Relaxed structures from a DFT study of the recoil ejection of Br from the surface of initially bare Si(100), with buckled dimers (p(2×2)), then modified (added HBr: 5.1 per nm²)

They can include metastable forms, forms that only their symmetry keeps from distorting, and reference structures, such as a clean host or a free molecule. Many lattices were held, and may come from another functional. Learned potentials proposed many of the starting structures, and made any amorphous part.

A slab (6 Br, 22 H and 56 Si atoms), relaxed in r2SCAN with the first 32 atoms held:
84
Lattice="10.8715 0 0 0 10.8715 0 0 0 25.1" pbc="T T F"
H 0.814 0.797 2.007
H 6.227 0.815 2
H 1.92 1.904 2.007
H 7.338 1.927 2
H 3.515 3.532 2.007
H 8.969 3.509 2
H 4.622 4.638 2.007
H 10.08 4.62 2
H 6.25 6.233 2.007
H 0.791 6.251 2
H 7.356 7.339 2.007
H 1.903 7.362 2
H 3.533 8.945 2
H 8.951 8.968 2.007
H 4.644 10.056 2
H 10.057 10.074 2.007
Si 0 0 2.929
Si 5.436 0 2.929
Si 2.718 2.718 2.929
Si 8.154 2.718 2.929
Si 0 5.436 2.929
Si 5.436 5.436 2.929
Si 2.718 8.154 2.929
Si 8.154 8.154 2.929
Si 4.077 1.359 4.287
Si 9.513 1.359 4.287
Si 1.359 4.077 4.287
Si 6.795 4.077 4.287
Si 4.077 6.795 4.287
Si 9.513 6.795 4.287
Si 1.359 9.513 4.287
Si 6.795 9.513 4.287
Si 8.15 0.016 5.644
Si 5.436 2.709 5.641
Si 10.851 2.727 5.646
Si 2.704 5.441 5.644
Si 8.167 5.431 5.644
Si 0.02 8.145 5.646
Si 5.435 8.164 5.641
Si 2.721 10.856 5.644
Si 1.33 1.336 6.962
Si 6.789 1.365 7.026
Si 4.053 4.061 6.97
Si 9.509 4.082 7.045
Si 1.362 6.79 7.045
Si 6.818 6.812 6.97
Si 4.082 9.507 7.026
Si 9.541 9.537 6.962
Si 2.676 2.678 8.299
Si 5.435 5.437 8.269
Si 8.195 8.195 8.299
Si 0 0.001 8.363
Si 5.435 0.001 8.394
Si 8.125 2.734 8.41
Si -0.001 5.436 8.429
Si 2.745 8.138 8.41
Si 9.491 1.335 9.719
Si 4.043 1.389 9.699
Si 1.409 4.033 9.743
Si 6.734 4.139 9.739
Si 4.136 6.733 9.739
Si 9.462 6.84 9.743
Si 1.379 9.538 9.719
Si 6.827 9.484 9.698
Si 4.928 3.196 10.928
Si 5.943 7.676 10.928
Si 10.595 2.964 10.991
Si 3.231 4.922 10.951
Si 7.639 5.951 10.951
Si 0.275 7.908 10.991
Si 8.092 0.027 11.064
H 9.587 4.049 11.094
H 1.284 6.824 11.094
Si 2.779 10.845 11.064
H 7.163 0.931 11.787
H 3.708 9.941 11.786
H 1.983 0.748 12.044
H 8.888 10.124 12.043
Br 0.077 2.393 13.115
Br 5.307 2.618 13.054
Br 2.755 5.405 13.077
Br 8.117 5.468 13.077
Br 5.565 8.255 13.055
Br 10.793 8.479 13.115
